Relaxed surfaces of Ta2RuV3 (P63/mmc)

Miller indices refer to the conventional cell with roughly a = 5.0 Å, c = 8.2 Å. A slab's termination, or an adsorbate's site, needn't be the most stable one. Unless it was free, the lattice is the bulk crystal's, which may come from another functional.

A (20-25) slab (16 Ru, 32 Ta and 48 V atoms), relaxed in r2SCAN+rVV10 with the first 37 atoms held:
96
Lattice="5.0126 0 0 2.5063 27.2267 0 0 0 24.8917" pbc="T T F"
Ta 5.013 12.346 10.398
Ru 2.506 10.903 10.89
V 1.281 6.792 11.426
V 3.731 6.792 11.426
Ta 5.013 9.46 11.381
Ta 2.506 4.098 11.49
Ru 5.013 16.845 11.545
V 2.506 20.367 11.455
Ta 5.013 2.365 11.6
V 2.506 13.323 11.635
Ta 5.013 24.229 11.709
V 3.731 26.898 11.664
V 6.294 26.898 11.664
Ru 2.506 22.786 12.2
V 3.731 18.675 12.736
V 6.294 18.675 12.736
Ta 5.013 21.343 12.692
V 5.013 5.023 12.766
Ta 2.506 15.981 12.801
Ru 2.506 1.501 12.855
Ta 5.013 14.248 12.91
V 2.506 25.206 12.945
Ta 2.506 8.886 13.019
V 1.225 11.554 12.974
V 3.788 11.554 12.974
Ru 5.013 7.443 13.511
V 1.225 3.331 14.047
V 3.788 3.331 14.047
Ta 2.506 6 14.002
Ta 5.013 0.637 14.111
V 5.013 16.906 14.076
Ru 2.506 13.384 14.166
Ta 5.013 26.131 14.22
V 5.013 9.863 14.255
Ta 2.506 20.769 14.33
V 3.788 23.437 14.285
V 6.238 23.437 14.285
V 3.419 25.572 7.456
V 6.606 25.572 7.456
V 5.013 12.243 7.613
Ta 2.506 0.947 7.836
V 3.745 18.463 7.776
V 6.28 18.463 7.776
Ta 2.506 22.949 7.807
V 5.013 5.184 7.908
Ru 2.506 8.132 7.868
Ta 5.013 21.226 7.909
Ta 2.506 15.835 7.968
Ru 5.013 14.416 8.239
V 5.013 23.833 8.733
V 1.178 10.36 8.755
V 3.834 10.36 8.755
Ru 2.506 20.296 8.8
Ta 5.013 7.663 8.919
Ta 2.506 12.972 8.851
V 1.262 3.081 8.959
V 3.751 3.081 8.959
V 5.013 16.847 8.967
Ta 2.506 5.875 9.06
Ta 5.013 0.496 9.184
Ru 5.013 26.197 9.53
V 2.506 8.541 10.132
Ta 2.506 24.804 10.089
Ru 5.013 4.931 10.18
Ta 5.013 19.442 10.192
V 3.788 22.143 10.157
V 6.237 22.143 10.157
Ta 2.506 17.714 10.263
V 2.506 1.469 10.358
V 3.726 15.048 10.37
V 6.299 15.048 10.37
Ru 5.013 19.373 14.892
Ta 2.506 17.891 15.121
Ta 5.013 12.504 15.336
V 2.506 1.517 15.437
Ta 2.506 10.702 15.473
V 3.762 15.248 15.488
V 6.263 15.248 15.488
Ta 5.013 5.398 15.559
V 1.325 8.015 15.63
V 3.687 8.015 15.63
Ru 2.506 25.274 15.618
V 5.013 21.688 15.676
Ru 2.506 3.952 16.177
Ta 5.013 2.509 16.42
Ru 5.013 10.237 16.534
V 2.506 13.265 16.488
Ta 5.013 24.313 16.522
Ta 2.506 22.535 16.621
V 3.752 27.096 16.607
V 6.273 27.096 16.607
Ta 5.013 17.342 16.749
V 2.506 6.135 16.782
V 3.456 19.878 17.028
V 6.569 19.878 17.028
Ru 2.506 17.105 17.382

A (20-25) slab (16 Ru, 32 Ta and 48 V atoms), relaxed in r2SCAN+rVV10 with the first 37 atoms held:
96
Lattice="5.0126 0 0 2.5063 27.2267 0 0 0 25.5622" pbc="T T F"
Ru 5.013 26.247 10.816
Ta 2.506 24.804 11.307
V 2.506 8.483 11.381
Ta 5.013 19.441 11.416
V 3.788 22.136 11.352
V 6.238 22.136 11.352
Ru 5.013 4.962 11.471
Ta 2.506 17.709 11.525
V 2.506 1.44 11.56
Ta 5.013 12.346 11.635
V 3.731 15.015 11.59
V 6.294 15.015 11.59
Ru 2.506 10.903 12.126
Ta 5.013 9.46 12.617
Ta 2.506 4.098 12.727
V 1.281 6.792 12.662
V 3.731 6.792 12.662
V 2.506 20.367 12.692
Ta 5.013 2.365 12.836
Ru 5.013 16.845 12.781
V 2.506 13.323 12.871
Ta 5.013 24.229 12.945
V 3.731 26.898 12.9
V 6.294 26.898 12.9
Ru 2.506 22.786 13.436
Ta 5.013 21.343 13.928
V 5.013 5.023 14.002
Ta 2.506 15.981 14.037
V 3.731 18.675 13.972
V 6.294 18.675 13.972
Ru 2.506 1.501 14.091
Ta 5.013 14.248 14.146
V 1.225 11.554 14.21
V 3.788 11.554 14.21
V 2.506 25.206 14.181
Ta 2.506 8.886 14.255
Ru 5.013 7.443 14.747
V 5.013 0.325 7.589
V 1.509 6.39 7.663
V 3.504 6.39 7.663
Ta 2.506 3.86 7.909
Ru 5.013 2.515 8.166
V 3.658 25.632 8.705
V 6.367 25.632 8.705
Ta 2.506 1.014 8.808
V 5.013 12.237 8.842
V 5.013 4.962 8.891
Ru 2.506 8.353 9.024
V 3.754 18.472 9.024
V 6.271 18.472 9.024
Ta 2.506 23.018 8.996
Ta 5.013 21.233 9.107
Ta 2.506 15.834 9.2
Ru 5.013 14.408 9.447
Ta 5.013 7.588 10.027
V 1.222 10.383 10.005
V 3.791 10.383 10.005
Ru 2.506 20.297 10.012
V 5.013 23.833 9.998
Ta 2.506 12.972 10.066
Ta 2.506 5.772 10.245
V 5.013 16.83 10.207
V 1.288 3.138 10.3
V 3.725 3.138 10.3
Ta 5.013 0.487 10.361
Ta 2.506 5.985 15.224
V 1.218 3.301 15.275
V 3.794 3.301 15.275
Ta 5.013 0.633 15.367
V 5.013 16.886 15.377
V 5.013 9.811 15.476
Ru 2.506 13.391 15.545
V 3.792 23.402 15.462
V 6.233 23.402 15.462
Ta 5.013 26.117 15.451
Ta 2.506 20.772 15.556
Ru 5.013 19.316 16.108
Ta 2.506 17.876 16.377
Ta 5.013 12.421 16.476
V 3.738 15.243 16.534
V 6.287 15.243 16.534
Ta 2.506 10.669 16.649
V 2.506 1.506 16.677
Ta 5.013 5.391 16.778
V 5.013 21.612 16.802
Ru 2.506 25.247 16.82
V 1.328 8.028 16.875
V 3.685 8.028 16.875
Ru 2.506 3.947 17.408
Ta 5.013 2.514 17.667
Ta 2.506 22.661 17.733
Ta 5.013 24.283 17.695
Ru 5.013 10.218 17.816
V 3.736 27.106 17.851
V 6.289 27.106 17.851
V 2.506 6.143 17.99

A (21-34) slab (16 Ru, 32 Ta and 48 V atoms), relaxed in r2SCAN+rVV10:
96
Lattice="11.9551 0 0 5.6501 11.6673 0 0 0 24.986" pbc="T T F"
V 6.439 2.991 7.761
V 12.699 2.352 7.897
V 9.856 8.126 7.918
Ta 6.886 9.043 7.908
Ru 11.611 9.57 8.036
Ta 5.179 0.625 8.199
Ru 8.7 3.634 8.247
V 11.504 3.794 8.246
V 13.501 11.292 8.2
V 4.753 5.311 8.259
Ta 12.371 6.738 8.328
V 15.07 7.107 8.819
Ta 16.247 9.99 8.764
Ta 10.265 1.315 8.897
V 9.781 5.794 8.992
V 6.57 11.651 9.064
Ru 2.801 1.557 9.23
Ru 5.591 7.314 9.238
Ta 14.092 4.467 9.274
V 4.813 3.196 9.37
V 13.595 8.922 9.444
Ta 9.178 10.336 9.497
V 8.24 7.599 9.661
Ta 7.395 1.798 9.912
Ta 7.054 4.901 9.931
V 11.945 10.794 10.215
V 9.713 3.611 10.376
V 6.539 9.528 10.396
Ta 10.951 8.038 10.492
Ru 14.435 11.052 10.533
Ru 11.643 5.194 10.557
Ta 12.365 2.397 10.712
V 13.627 6.844 10.78
V 4.768 0.945 10.851
V 16.962 11.349 10.997
Ta 4.263 5.544 11.101
Ta 15.868 8.574 11.301
V 3.173 2.824 11.427
V 6.528 7.274 11.631
Ta 2.113 0.094 11.743
V 9.693 1.516 11.657
Ru 5.64 3.057 11.834
Ru 8.465 8.87 11.836
Ta 9.197 6.031 11.957
V 13.592 4.617 12.113
V 10.406 10.474 12.075
V 8.114 3.315 12.272
Ta 13.073 9.239 12.381
Ta 7.03 0.548 12.605
V 11.989 6.472 12.714
V 6.511 5.169 12.873
V 15.347 10.98 12.911
Ta 10.906 3.756 13.029
Ru 11.637 0.917 13.15
Ru 14.462 6.73 13.152
Ta 6.034 9.692 13.243
V 10.41 8.27 13.329
V 1.62 2.513 13.355
V 4.974 6.962 13.559
Ta 4.235 1.213 13.685
Ta 3.885 4.242 13.885
V 8.79 10.106 13.989
V 15.334 8.841 14.135
V 6.476 2.943 14.206
Ta 7.738 7.39 14.274
Ru 8.459 4.592 14.429
Ta 9.152 1.749 14.494
Ru 11.318 10.402 14.453
V 1.609 0.258 14.59
V 10.39 6.176 14.61
V 13.808 10.66 14.771
Ta 13.048 4.886 15.055
Ta 12.708 7.989 15.074
V 11.863 2.188 15.325
V 6.508 0.864 15.542
Ta 16.575 11.118 15.489
V 3.334 6.59 15.616
Ru 2.557 2.472 15.748
Ta 6.011 5.32 15.712
Ru 5.347 8.229 15.756
V 7.227 9.803 15.922
V 10.321 3.992 15.994
Ta 9.838 8.471 16.089
V 5.033 2.68 16.167
Ta 9.506 11.464 16.222
Ta 7.732 3.049 16.658
V 3.394 4.476 16.727
V 8.599 5.992 16.74
Ru 11.403 6.153 16.739
Ta 14.924 9.162 16.787
V 12.251 10.162 16.786
Ru 8.492 0.216 16.95
Ta 1.261 0.744 17.078
V 10.247 1.66 17.068
V 7.404 7.434 17.089
V 13.664 6.796 17.225

A (21-31) slab (14 Ru, 28 Ta and 42 V atoms), relaxed in r2SCAN+rVV10 with the first 30 atoms held:
84
Lattice="9.6267 0 0 3.1016 11.5457 0 0 0 26.0349" pbc="T T F"
Ta 3.918 1.126 11.03
Ta 6.121 5.635 11.298
V 11.612 7.675 11.362
Ru 7.915 9.914 11.472
V 1.116 0.606 11.582
Ta 6.607 2.646 11.647
Ta 8.811 7.156 11.915
V 3.957 3.881 12.113
V 10.336 9.613 12.149
Ru 8.322 0.351 12.277
V 9.409 2.634 12.405
V 6.161 8.366 12.441
Ta 10.934 5.091 12.639
Ta 3.511 9.601 12.907
V 5.9 0.095 12.971
Ru 2.203 2.333 13.081
V 8.133 4.572 13.191
Ta 3.997 6.611 13.256
Ta 6.201 11.121 13.524
V 10.974 7.846 13.722
V 4.625 2.033 13.758
Ru 5.712 4.316 13.886
V 6.799 6.599 14.014
V 0.449 0.786 14.05
Ta 8.324 9.057 14.248
Ta 7.426 2.021 14.516
V 3.29 4.06 14.58
Ru 9.22 6.299 14.69
V 5.523 8.537 14.8
Ta 11.014 10.577 14.865
V 0.992 2.536 7.66
V 7.428 8.253 7.742
Ru 3.096 11.46 7.821
Ta 2.634 4.835 8.134
V 9.549 3.994 8.204
V 10.301 11.001 8.243
Ta 4.955 9.351 8.297
Ru 3.524 1.996 8.42
Ta 5.239 6.337 8.605
V 2.711 7.593 8.828
Ta 7.508 10.764 8.823
V 6.037 1.715 8.88
Ru 6.999 3.99 9.041
V 8.046 6.176 9.14
V 1.798 0.518 9.169
Ta 9.598 8.674 9.523
Ta 8.762 1.675 9.622
V 4.641 3.693 9.706
Ru 10.509 6.017 9.73
V 6.836 8.167 9.97
Ta 12.329 10.206 10.038
Ta 1.771 3.177 10.347
V 9.692 11.485 10.459
V 3.323 5.634 10.567
Ru 4.378 7.938 10.711
V 8.773 4.43 10.792
V 5.512 10.232 10.833
Ta 10.093 3.52 15.138
V 1.995 5.973 15.339
V 5.25 0.236 15.375
Ru 3.123 8.281 15.444
V 4.181 10.585 15.592
V 7.439 4.739 15.717
Ta 2.625 1.504 15.797
Ta 4.798 5.992 16.099
V 10.285 8.051 16.172
Ta 5.275 2.956 16.447
Ru 6.618 10.207 16.435
V 9.38 0.979 16.45
Ta 7.529 7.532 16.663
V 2.713 4.198 16.991
V 9.086 10.03 17.027
Ru 7.046 0.678 17.138
V 7.982 2.943 17.276
Ta 9.613 5.455 17.341
V 4.823 8.652 17.322
Ta 11.9 9.888 17.552
Ru 0.918 2.751 17.68
V 6.674 5.132 17.837
Ta 2.544 6.927 17.843
V 4.5 0.705 17.941
Ta 4.882 11.447 18.008
V 9.752 8.005 18.42
V 3.451 2.201 18.453

A (10-11) slab (12 Ru, 24 Ta and 36 V atoms), relaxed in r2SCAN+rVV10:
72
Lattice="9.6267 0 0 -2.61 9.6794 0 0 0 26.4154" pbc="T T F"
V 1.731 2.066 7.743
V 1.251 3.847 7.794
V 0.392 6.98 7.799
V -0.082 8.766 7.753
Ru 6.714 9.601 7.898
Ta 3.954 3.643 8.564
Ta 2.62 8.518 8.566
V 6.058 1.628 8.944
V 4.716 6.464 8.943
Ta 8.889 2.334 9.107
Ta 7.535 7.288 9.116
Ru 3.632 0.977 9.237
Ru 2.302 5.819 9.208
V -0.133 5.155 9.642
V 1.16 0.315 9.668
Ta 6.644 4.387 9.796
Ta 5.28 9.208 9.851
Ta 1.79 3.078 10.481
Ta 0.465 7.916 10.484
V 5.259 0.08 11.007
V 4.621 2.58 10.983
V 3.962 4.931 10.98
V 3.26 7.403 11.003
Ru 7.008 1.885 11.251
Ru 5.692 6.728 11.255
V -0.165 1.229 11.642
V -0.835 3.707 11.578
V -1.473 6.053 11.58
V -2.142 8.537 11.643
Ta 2.627 0.712 12.137
Ta 1.326 5.547 12.153
Ta 6.136 4.257 12.788
Ta 4.82 9.08 12.818
V 3.347 3.51 12.875
V 2.033 8.323 12.888
Ru 0.903 2.853 13.206
Ru -0.411 7.663 13.21
V 8.086 2.192 13.528
V 6.771 7.006 13.54
Ta 5.298 1.436 13.598
Ta 3.982 6.259 13.628
Ta 0.474 0.124 14.278
Ta -0.834 4.968 14.263
V 2.633 1.979 14.772
V 1.965 4.463 14.835
V 1.327 6.809 14.838
V 0.656 9.287 14.774
Ru 4.426 3.787 15.16
Ru 3.11 8.631 15.164
V 7.47 0.757 15.408
V 6.858 3.113 15.412
V 6.156 5.584 15.436
V 5.498 7.936 15.433
Ta 0.026 2.6 15.931
Ta -1.299 7.438 15.935
Ta 4.838 1.307 16.565
Ta 3.474 6.129 16.62
V 1.941 0.522 16.747
V 0.625 5.361 16.773
Ru 7.816 4.697 17.207
Ru 6.486 9.538 17.179
Ta 2.584 3.228 17.299
Ta 1.229 8.182 17.308
V 5.402 4.052 17.473
V 4.06 8.887 17.471
Ta 7.498 1.997 17.849
Ta 6.164 6.873 17.851
Ru 3.404 0.915 18.517
V 0.1 3.536 18.617
V -0.76 6.668 18.622
V 0.574 1.75 18.663
V -1.24 8.45 18.672

A (31-41) slab (18 Ru, 36 Ta and 54 V atoms), relaxed in r2SCAN+rVV10 with the first 41 atoms held:
108
Lattice="9.6267 0 0 0.4916 15.5944 0 0 0 25.7575" pbc="T T F"
V 8.133 5.14 10.97
V 3.551 12.947 11.024
Ru 2.203 2.902 11.092
V 5.9 0.664 11.213
V 1.347 8.452 11.16
Ta 0.901 14.223 11.36
V 6.799 7.241 11.579
Ta 8.324 9.71 11.558
Ru 5.712 4.957 11.687
Ta 3.099 0.204 11.817
V 4.625 2.673 11.796
Ta 1.387 11.285 12.015
V 0.449 1.462 12.215
V 5.523 9.25 12.162
Ru 9.22 7.012 12.283
V 3.29 4.774 12.405
V 8.364 12.562 12.351
Ta 7.426 2.739 12.551
Ta 5.714 13.82 12.75
V 4.189 11.351 12.771
Ru 3.102 9.067 12.879
Ta 0.489 4.314 13.008
V 2.015 6.783 12.987
Ta 8.404 15.396 13.206
V 7.466 5.573 13.406
V 2.913 13.36 13.353
V 5.262 1.078 13.542
Ru 6.61 11.122 13.474
V 0.68 8.884 13.596
Ta 4.816 6.849 13.742
Ta 2.613 2.336 13.941
V 1.579 15.462 13.962
Ru 0.492 13.178 14.07
Ta 7.506 8.425 14.199
V 9.031 10.893 14.178
Ta 5.302 3.912 14.398
V 9.438 1.876 14.544
V 4.856 9.683 14.598
V 2.652 5.188 14.734
Ru 4 15.233 14.666
V 7.697 12.995 14.787
V 1.644 0.785 7.571
V 4.691 3.731 7.855
Ta 8.874 1.945 8.039
V 5.313 10.719 8.07
V 3.261 5.858 8.23
Ru 4.497 7.928 8.34
Ta 7.037 13.061 8.287
Ta 1.825 3.379 8.431
V 4.328 12.258 8.473
Ta 9.639 14.615 8.616
V 6.594 0.284 8.704
V 8.823 4.809 8.686
V 1.952 7.903 8.917
Ru 7.88 10.279 8.895
Ta 6.128 5.979 9.11
V 2.836 14.518 9.169
Ta 3.902 1.447 9.263
Ru 1.765 12.353 9.303
V 0.784 10.082 9.394
Ta 8.802 7.596 9.557
Ta 6.623 3.034 9.665
V 1.129 0.986 9.815
V 6.168 8.878 9.763
Ru 5.292 14.421 9.775
V 3.979 4.35 9.931
V 9.029 12.121 9.979
Ta 3.526 10.131 10.147
V 9.411 3.16 10.415
Ta 1.318 5.608 10.366
Ru 8.295 0.842 10.556
V 7.727 14.14 10.636
Ta 6.177 11.677 10.671
Ta 3.988 7.188 10.833
Ta 2.218 10.944 14.925
V 8.102 3.998 15.119
Ta 9.653 6.457 15.088
Ru 7.043 1.698 15.205
V 6.415 14.989 15.325
Ta 4.884 12.513 15.358
Ta 2.673 8.002 15.617
V 6.803 6.013 15.789
V 2.223 13.796 15.818
V 4.577 1.547 15.955
Ru 0.912 3.706 15.978
V 9.653 9.265 15.994
Ta 9.209 15.088 16.097
Ta 6.981 10.578 16.272
V 5.413 8.047 16.368
Ta 1.828 1.08 16.497
Ru 4.433 5.788 16.452
V 3.373 3.611 16.587
Ta 9.729 12.124 16.656
Ru 7.952 7.876 16.85
V 4.162 10.171 16.869
V 8.738 2.253 17.047
Ta 6.193 3.523 17.141
V 7.116 13.35 17.13
V 1.873 5.865 17.284
Ta 4.46 14.668 17.348
Ta 8.794 5.063 17.469
Ru 1.657 10.122 17.498
V 2.908 12.213 17.515
Ta 6.475 0.608 17.725
V 0.874 7.393 17.692
V 1.508 14.371 17.888
Ru 5.282 12.224 18.059
V 4.072 1.729 18.199

A (30-31) slab (16 Ru, 32 Ta and 48 V atoms), relaxed in r2SCAN+rVV10 with the first 36 atoms held:
96
Lattice="5.0126 0 0 2.5063 25.0353 0 0 0 26.2175" pbc="T T F"
Ru 5.013 24.283 11.013
Ta 2.506 16.41 11.096
V 5.013 17.955 11.401
V 3.731 22.131 11.385
V 6.294 22.131 11.385
Ta 2.506 19.512 11.642
Ru 2.506 3.294 11.725
Ta 5.013 12.112 11.808
V 2.506 13.669 12.05
V 1.225 9.493 12.066
V 3.788 9.493 12.066
Ru 2.506 7.341 12.438
Ta 5.013 15.214 12.355
Ta 2.506 24.504 12.521
V 2.506 1.014 12.826
V 1.225 5.19 12.81
V 3.788 5.19 12.81
Ta 5.013 2.571 13.067
Ru 2.506 11.389 13.15
Ta 5.013 20.206 13.233
V 3.788 17.588 13.491
V 6.238 17.588 13.491
V 2.506 21.763 13.475
Ta 5.013 23.309 13.78
Ta 5.013 7.563 13.946
Ru 2.506 15.436 13.863
V 3.788 13.284 14.235
V 6.238 13.284 14.235
V 2.506 9.109 14.251
Ta 5.013 10.666 14.492
Ru 2.506 19.483 14.575
Ta 2.506 3.265 14.659
V 1.281 0.646 14.916
V 3.731 0.646 14.916
V 5.013 4.822 14.9
Ta 2.506 6.368 15.205
Ru 5.013 3.891 7.725
V 1.571 10.303 7.768
V 3.442 10.303 7.768
Ta 2.506 12.997 7.792
V 5.013 14.466 7.754
Ta 2.506 15.833 8.292
Ru 5.013 8.115 8.36
Ta 2.506 0.331 8.45
V 5.013 1.749 8.52
V 1.252 5.925 8.57
V 3.761 5.925 8.57
Ru 5.013 12.186 8.738
Ta 2.506 3.286 8.863
V 5.013 22.624 9.12
V 3.641 18.367 9.192
V 6.384 18.367 9.192
Ta 2.506 21.039 9.168
Ru 5.013 16.236 9.467
Ta 2.506 24.091 9.548
Ta 2.506 8.332 9.609
V 5.013 9.927 9.912
V 3.727 14.036 10.015
V 6.298 14.036 10.015
Ru 5.013 20.287 10.135
Ta 2.506 11.392 10.259
Ta 5.013 4.041 10.4
V 2.506 5.585 10.604
V 1.22 1.415 10.666
V 3.793 1.415 10.666
Ta 5.013 7.114 10.923
Ru 2.506 23.559 15.27
Ta 5.013 15.661 15.372
V 3.8 21.373 15.631
V 6.225 21.373 15.631
V 2.506 17.167 15.713
Ta 5.013 18.756 15.906
Ta 2.506 11.385 16.046
Ru 5.013 2.489 16.166
V 1.287 8.741 16.284
V 3.726 8.741 16.284
V 5.013 12.846 16.399
Ta 2.506 14.438 16.691
Ta 5.013 23.722 16.736
Ru 5.013 6.544 16.836
Ta 2.506 1.739 17.133
V 1.373 4.417 17.109
V 3.639 4.417 17.109
V 5.013 0.171 17.184
Ta 2.506 19.507 17.332
Ru 5.013 10.58 17.563
V 3.783 17.001 17.708
V 6.242 17.001 17.708
V 5.013 20.96 17.683
Ru 5.013 14.736 17.816
Ta 2.506 22.429 17.829
Ta 2.506 6.949 18.01
Ta 2.506 9.777 18.508
V 1.575 12.48 18.534
V 3.438 12.48 18.534
V 5.013 8.319 18.556

A (21-32) slab (14 Ru, 28 Ta and 42 V atoms), relaxed in r2SCAN+rVV10:
84
Lattice="9.6267 0 0 -4.4066 12.1915 0 0 0 25.4141" pbc="T T F"
V 5.219 0.439 7.693
Ta 4.47 3.496 7.741
V -2.135 6.533 7.723
V 3.499 7.867 8.004
Ta 1.24 9.852 8.133
Ru 5.235 6.065 8.231
Ru 3.035 12.034 8.15
V 7.041 4.282 8.421
Ta -0.628 2.247 8.621
V 2.687 5.338 8.597
V 5.209 11.509 8.672
Ta 6.059 8.68 9
V 6.372 2.015 9.139
V -0.83 8.029 9.073
Ta -1.279 10.908 9.08
V 2.146 3.326 9.253
Ta -0.158 5.23 9.4
Ru 3.89 1.416 9.559
Ru 1.678 7.485 9.557
V 1.463 0.92 10.01
Ta 3.445 9.861 10.041
V 1.274 11.816 10.02
V 4.081 7.009 10.242
Ta 4.747 4.145 10.402
Ta 6.933 6.309 10.548
V 7.568 3.468 10.668
V 0.63 9.55 10.715
V -3.566 10.867 10.826
Ta 8.291 0.588 10.876
Ru 0.417 2.936 11.139
Ru -1.793 9.009 11.188
Ta 2.104 5.255 11.479
V -0.037 7.21 11.474
V 2.813 2.386 11.649
V 5.405 8.476 11.726
Ta -0.918 11.726 11.871
Ta 5.605 1.703 11.992
V -0.668 4.988 12.22
V 1.913 11.016 12.219
Ta 2.591 8.13 12.399
V 4.741 6.209 12.457
Ru 6.525 4.419 12.707
Ru 4.322 10.515 12.707
Ta 0.832 0.709 13.015
V 8.309 2.629 12.957
V 4.091 3.851 13.194
V -2.896 10.014 13.195
Ta -2.182 7.136 13.422
Ta -0.066 9.304 13.543
V 7.646 0.363 13.688
V 0.611 6.453 13.766
V 3.46 1.629 13.94
Ta 1.319 3.584 13.935
Ru 0.81 12.021 14.226
Ru 3.006 5.903 14.275
Ta 4.759 8.251 14.538
V 2.583 10.164 14.588
V 5.482 5.371 14.746
V -1.613 11.48 14.699
Ta 6.117 2.53 14.866
Ta -1.324 4.694 15.012
V -0.658 1.83 15.172
V 1.96 7.918 15.404
V -2.258 9.215 15.394
Ta 5.198 11.169 15.373
Ru 1.745 1.354 15.857
Ru -0.467 7.423 15.855
Ta 3.581 3.609 16.014
V 1.278 5.512 16.161
V 4.254 0.809 16.341
V 6.678 6.824 16.275
Ta 0.296 10.123 16.334
Ta 6.991 0.158 16.414
V 3.434 9.521 16.742
V 0.736 3.5 16.817
Ta 4.051 6.592 16.793
V 6.009 4.557 16.993
Ru 7.816 2.774 17.183
Ru 5.608 8.996 17.264
Ta -2.223 11.178 17.281
V -0.075 0.972 17.41
V 5.558 2.306 17.691
Ta -1.047 5.343 17.673
V -1.796 8.4 17.721

A (11-26) slab (18 Ru, 36 Ta and 54 V atoms), relaxed in r2SCAN+rVV10:
108
Lattice="8.682 0 0 0 17.1371 0 0 0 25.7178" pbc="T T F"
V 0.568 4.483 7.62
V 3.779 13.128 7.637
Ru 0.33 16.875 7.566
Ta 2.835 0.285 8.148
V 2.71 3.256 8.18
Ta 1.364 8.946 8.158
V 1.647 11.823 8.185
Ta 2.747 6.184 8.464
V 3.519 10.771 8.535
Ta 1.553 14.792 8.499
V 0.737 2.199 8.601
Ru 8.663 6.396 8.621
V 5.108 2.169 8.7
V 7.957 10.714 8.713
Ru 4.412 14.991 8.669
V 7.236 0.985 9.184
Ta 5.829 6.598 9.231
V 5.712 9.536 9.19
Ta 7.279 15.198 9.207
Ta 7.263 3.981 9.52
Ta 5.74 12.538 9.535
Ru 4.361 4.159 9.7
Ru 8.652 12.766 9.729
V 3.589 8.429 9.762
V 7.882 8.576 9.783
V 5.123 17.125 9.782
V 0.725 17.032 9.954
Ta 1.405 4.413 10.352
Ta 2.924 12.989 10.36
V 1.449 7.423 10.503
Ta 2.883 1.757 10.635
Ta 1.448 10.335 10.644
V 2.898 15.985 10.555
V 3.594 6.275 11.019
Ru 4.347 10.515 11.014
Ru 8.654 1.966 11.062
V 7.901 6.262 11.093
V 0.744 14.849 11.104
V 5.12 14.828 11.102
Ta 5.772 2.211 11.457
Ta 7.233 10.79 11.467
V 5.805 5.158 11.65
V 7.204 13.732 11.667
Ta 5.786 8.11 11.788
Ta 7.228 16.676 11.82
V 3.6 4.028 12.263
V 7.919 4.077 12.26
Ru 8.661 8.351 12.254
V 0.733 12.595 12.272
V 5.088 12.648 12.271
Ru 4.354 16.919 12.289
Ta 1.435 0.014 12.712
Ta 2.918 8.591 12.663
V 1.482 2.956 12.859
V 2.861 11.525 12.859
Ta 1.435 5.899 13.006
Ta 2.918 14.458 13.055
Ru 4.354 6.131 13.428
V 5.088 10.402 13.447
V 0.733 10.455 13.445
V 7.919 1.835 13.458
V 3.6 1.884 13.455
Ru 8.661 14.698 13.464
Ta 7.228 6.374 13.898
Ta 5.786 14.94 13.929
V 5.805 0.754 14.068
V 7.204 9.318 14.051
Ta 5.772 3.702 14.26
Ta 7.233 12.259 14.251
V 0.744 8.201 14.614
V 5.12 8.221 14.616
V 7.901 16.788 14.625
Ru 8.654 3.947 14.656
Ru 4.347 12.535 14.704
V 3.594 16.774 14.699
Ta 2.883 4.156 15.082
Ta 1.448 12.714 15.074
V 2.898 7.065 15.163
V 1.449 15.626 15.214
Ta 1.405 1.499 15.366
Ta 2.924 10.061 15.358
V 0.725 6.017 15.764
V 5.123 5.925 15.936
V 7.882 14.474 15.935
Ru 4.361 1.753 16.017
Ru 8.652 10.284 15.989
V 3.589 14.62 15.956
Ta 7.263 1.931 16.198
Ta 5.74 10.511 16.183
V 7.236 4.928 16.534
Ta 7.279 7.851 16.511
V 5.712 13.513 16.528
Ta 5.829 16.451 16.487
V 5.108 3.744 17.018
Ru 4.412 8.059 17.049
V 7.957 12.335 17.004
V 0.737 3.713 17.117
Ru 8.663 16.653 17.096
Ta 1.553 8.257 17.219
V 3.519 12.278 17.183
Ta 2.747 16.865 17.254
V 2.71 2.656 17.538
V 1.647 11.226 17.533
Ta 2.835 5.627 17.57
Ta 1.364 14.103 17.56
V 0.568 1.429 18.098
V 3.779 9.922 18.081
Ru 0.33 6.174 18.152

A (21-30) slab (14 Ru, 28 Ta and 42 V atoms), relaxed in r2SCAN+rVV10:
84
Lattice="8.2187 0 0 0 13.262 0 0 0 25.8383" pbc="T T F"
V 6.164 5.568 7.67
V 2.055 4.567 7.848
V 2.055 11.127 7.777
Ta 4.715 12.247 7.76
Ta 7.613 12.247 7.76
Ru 0.012 9.45 8.128
Ru 4.097 9.45 8.128
V 6.164 1.416 8.239
V 6.164 8.022 8.258
V 2.055 13.004 8.334
Ta 0.461 6.627 8.679
Ta 3.648 6.627 8.679
Ta 4.616 3.815 9.18
Ta 7.712 3.815 9.18
V 6.164 10.323 9.158
V 2.055 2.371 9.251
V 2.055 9.017 9.33
Ru 0.001 0.969 9.517
Ru 4.109 0.969 9.517
V 6.164 6.178 9.877
V 6.164 12.673 9.977
V 2.055 4.698 10.106
Ta 0.518 11.35 10.236
Ta 3.591 11.35 10.236
V 6.164 1.915 10.694
Ta 4.592 8.511 10.758
Ta 7.736 8.511 10.758
V 2.055 0.513 10.951
V 2.055 7.136 11.007
Ru 0.012 5.685 11.324
Ru 4.098 5.685 11.324
V 6.164 4.234 11.57
V 6.164 10.868 11.575
Ta 0.491 2.845 11.803
Ta 3.618 2.845 11.803
V 2.055 9.438 11.81
Ta 4.597 0.017 12.336
Ta 7.731 0.017 12.336
V 6.164 6.628 12.423
V 2.055 11.906 12.607
V 2.055 5.189 12.685
Ru 0 10.42 12.919
Ru 4.109 10.42 12.919
V 6.164 2.389 13.153
V 6.164 8.934 13.232
V 2.055 0.95 13.415
Ta 0.487 7.561 13.502
Ta 3.622 7.561 13.502
Ta 4.601 4.733 14.035
Ta 7.728 4.733 14.035
V 6.164 11.403 14.028
V 2.055 3.345 14.268
V 2.055 9.973 14.264
Ru 4.121 1.893 14.514
Ru 8.207 1.893 14.514
V 6.164 0.442 14.831
V 6.164 7.065 14.887
V 2.055 5.664 15.144
Ta 0.483 12.329 15.08
Ta 3.627 12.329 15.08
Ta 4.628 9.49 15.602
Ta 7.7 9.49 15.602
V 6.164 2.881 15.732
V 2.055 8.167 15.862
V 2.055 1.401 15.961
Ru -0.001 6.609 16.321
Ru 4.11 6.609 16.321
V 6.164 11.823 16.508
V 6.164 5.207 16.587
Ta 0.506 3.763 16.658
Ta 3.603 3.763 16.658
V 2.055 10.517 16.68
Ta 4.571 0.951 17.159
Ta 7.757 0.951 17.159
V 6.164 7.836 17.505
V 2.055 6.163 17.6
V 2.055 12.818 17.58
Ru 4.122 11.391 17.71
Ru 8.206 11.391 17.71
V 6.164 3.011 17.991
Ta 0.606 8.593 18.078
Ta 3.504 8.593 18.078
V 6.164 9.714 18.061
V 2.055 2.011 18.168
